Relaxed surfaces of Cu2Te3 (C2/m)

Miller indices refer to the conventional cell with roughly a = 7.5 Å, b = 4.0 Å, c = 16.2 Å, beta = 97.5°. A slab's termination, or an adsorbate's site, needn't be the most stable one. Unless it was free, the lattice is the bulk crystal's, which may come from another functional.

A (001) slab (4 Cu and 6 Te atoms), relaxed in RPBE with the first 5 atoms held:
10
Lattice="3.9282 0 0 -1.9641 3.6654 0 0 0 27.8388" pbc="T T F"
Te 0 2.314 5.802
Cu 0 0.044 7.045
Te 1.964 1.598 8.597
Te 0 2.157 10.878
Cu 0 0.018 12.343
Te 1.964 1.506 13.777
Te 0 2.155 16.186
Cu 1.964 3.623 17.493
Cu 1.964 1.459 18.604
Te 0 2.843 19.667

A (001) slab (4 Cu and 6 Te atoms), relaxed in RPBE with the first 5 atoms held:
10
Lattice="3.9282 0 0 -1.9641 3.6654 0 0 0 27.8388" pbc="T T F"
Te 0 2.783 5.755
Cu 1.964 1.399 6.818
Cu 1.964 3.554 7.948
Te 0 2.095 9.231
Te 1.964 1.471 11.686
Cu 0 0.008 13.057
Te 0 2.106 14.619
Te 1.964 1.52 16.869
Cu 1.964 3.617 18.432
Te 0 2.22 19.664

A (001) slab with CO2H added as an adsorbate (1 C, 12 Cu, 1 H, 2 O and 18 Te atoms), relaxed in RPBE with the first 15 atoms held:
34
Lattice="-5.8923 3.6654 0 -5.8923 -3.6654 0 0 0 27.8388" pbc="T T F"
Te -9.82 -0.882 5.755
Te -5.892 -0.882 5.755
Te -1.964 -0.882 5.755
Cu -7.856 -2.267 6.818
Cu -3.928 -2.267 6.818
Cu -5.892 1.399 6.818
Cu -7.856 -0.111 7.948
Cu -3.928 -0.111 7.948
Cu -5.892 3.554 7.948
Te -5.892 -1.57 9.231
Te -7.856 2.095 9.231
Te -3.928 2.095 9.231
Te -7.856 -2.195 11.686
Te -3.928 -2.195 11.686
Te -5.892 1.471 11.686
Cu -3.928 0.021 12.987
Cu -7.721 -0.047 13.132
Cu -0.132 -0.047 13.133
Te -3.93 2.124 14.504
Te -5.838 -1.573 14.601
Te -7.918 2.091 14.601
Te -7.793 -2.098 16.734
Te -5.941 1.571 16.717
Te -9.787 1.208 18.065
Cu -7.521 -0.12 18.408
Cu -0.293 -0.104 18.38
Cu -3.904 -0.822 20.018
Te -6.35 -1.781 20.066
Te -7.321 1.888 20.07
Te -3.997 1.43 21.225
C -4.473 0.581 23.259
O -5.44 -0.094 23.487
H -2.872 1.469 23.818
O -3.578 0.926 24.219

A (001) slab with CO2H added as an adsorbate (1 C, 12 Cu, 1 H, 2 O and 18 Te atoms), relaxed in RPBE with the first 15 atoms held:
34
Lattice="-5.8923 3.6654 0 -5.8923 -3.6654 0 0 0 27.8388" pbc="T T F"
Te -5.892 -1.351 5.802
Te -7.856 2.314 5.802
Te -3.928 2.314 5.802
Cu -5.892 -3.621 7.045
Cu -7.856 0.044 7.045
Cu -3.928 0.044 7.045
Te -7.856 -2.068 8.597
Te -3.928 -2.068 8.597
Te -5.892 1.598 8.597
Te -5.892 -1.508 10.878
Te -7.856 2.157 10.878
Te -3.928 2.157 10.878
Cu -5.892 -3.648 12.343
Cu -7.856 0.018 12.343
Cu -3.928 0.018 12.343
Te -7.832 -2.189 13.694
Te -5.917 1.472 13.695
Te -3.941 -2.159 13.833
Te -7.907 2.164 16.117
Te -5.837 -1.516 16.171
Te -3.909 2.184 16.863
Cu -0.086 -0.028 17.583
Cu -7.722 0.073 17.633
Cu -3.949 -0.371 17.785
Cu -7.966 -2.205 18.601
Cu -5.099 1.784 19.234
Cu -9.857 1.162 19.276
Te -1.769 -0.941 19.492
Te -5.954 -0.752 19.597
Te -9.656 -0.667 21.114
C -11.221 -0.067 22.641
O -6.407 3.079 22.757
H -4.014 -2.461 23.211
O -4.912 -2.742 23.473

A (001) slab (12 Cu and 18 Te atoms), relaxed in RPBE with the first 15 atoms held:
30
Lattice="-5.8923 3.6654 0 -5.8923 -3.6654 0 0 0 27.8388" pbc="T T F"
Te -5.892 -1.351 5.802
Te -7.856 2.314 5.802
Te -3.928 2.314 5.802
Cu -5.892 -3.621 7.045
Cu -7.856 0.044 7.045
Cu -3.928 0.044 7.045
Te -7.856 -2.068 8.597
Te -3.928 -2.068 8.597
Te -5.892 1.598 8.597
Te -5.892 -1.508 10.878
Te -7.856 2.157 10.878
Te -3.928 2.157 10.878
Cu -5.892 -3.648 12.343
Cu -7.856 0.018 12.343
Cu -3.928 0.018 12.343
Te -7.87 -2.169 13.74
Te -5.876 1.497 13.737
Te -3.929 -2.161 13.809
Te -5.857 -1.503 16.075
Te -7.904 2.163 16.074
Te -3.936 2.193 16.632
Cu -3.931 -0.262 17.609
Cu -7.651 0.061 17.555
Cu -0.211 0.059 17.557
Cu -8.172 -2.082 18.757
Cu -5.573 1.585 18.766
Cu -9.821 1.21 18.861
Te -5.942 -0.854 19.537
Te -1.915 -0.854 19.535
Te -9.815 -0.831 20.377

A (001) slab with CO2H added as an adsorbate (1 C, 12 Cu, 1 H, 2 O and 18 Te atoms), relaxed in RPBE with the first 15 atoms held:
34
Lattice="-5.8923 3.6654 0 -5.8923 -3.6654 0 0 0 27.8388" pbc="T T F"
Te -5.892 -1.351 5.802
Te -7.856 2.314 5.802
Te -3.928 2.314 5.802
Cu -5.892 -3.621 7.045
Cu -7.856 0.044 7.045
Cu -3.928 0.044 7.045
Te -7.856 -2.068 8.597
Te -3.928 -2.068 8.597
Te -5.892 1.598 8.597
Te -5.892 -1.508 10.878
Te -7.856 2.157 10.878
Te -3.928 2.157 10.878
Cu -5.892 -3.648 12.343
Cu -7.856 0.018 12.343
Cu -3.928 0.018 12.343
Te -7.877 -2.183 13.733
Te -3.936 -2.183 13.685
Te -5.947 1.514 13.839
Te -3.865 2.167 16.018
Te -7.725 2.21 16.217
Te -5.798 -1.402 16.831
Cu -7.951 -0.02 17.501
Cu -5.856 3.422 17.721
Cu -3.697 0.242 17.772
Cu -3.939 -2.166 18.505
Cu -7.512 -2.069 18.922
Cu -6 1.246 18.997
Te -9.782 -0.876 19.537
Te -2.068 -0.821 19.748
Te -5.849 -0.821 20.491
O -7.14 -0.379 22.163
C -6.48 0.201 23.163
O -5.293 0.495 23.185
H -7.167 0.397 24.014

A (001) slab with CO2H added as an adsorbate (1 C, 12 Cu, 1 H, 2 O and 18 Te atoms), relaxed in RPBE with the first 15 atoms held:
34
Lattice="-5.8923 3.6654 0 -5.8923 -3.6654 0 0 0 27.8388" pbc="T T F"
Te -9.82 -0.882 5.755
Te -5.892 -0.882 5.755
Te -1.964 -0.882 5.755
Cu -7.856 -2.267 6.818
Cu -3.928 -2.267 6.818
Cu -5.892 1.399 6.818
Cu -7.856 -0.111 7.948
Cu -3.928 -0.111 7.948
Cu -5.892 3.554 7.948
Te -5.892 -1.57 9.231
Te -7.856 2.095 9.231
Te -3.928 2.095 9.231
Te -7.856 -2.195 11.686
Te -3.928 -2.195 11.686
Te -5.892 1.471 11.686
Cu -11.747 -0.006 13.089
Cu -7.79 -0.013 13.101
Cu -3.995 -0.019 13.087
Te -3.912 2.155 14.52
Te -5.939 -1.529 14.572
Te -7.915 2.127 14.593
Te -5.825 1.596 16.679
Te -3.745 -2.187 17.036
Te -7.749 -2.192 17.167
Cu -11.683 -0.027 18.343
Cu -4.049 0.035 18.34
Cu -7.661 0.129 18.336
Te -5.858 -1.49 19.738
Te -4.294 2.063 19.911
Te -7.131 1.952 20.115
O -4.286 -1.967 21.367
C -4.724 -1.412 22.47
O -5.744 -0.725 22.584
H -4.067 -1.623 23.345
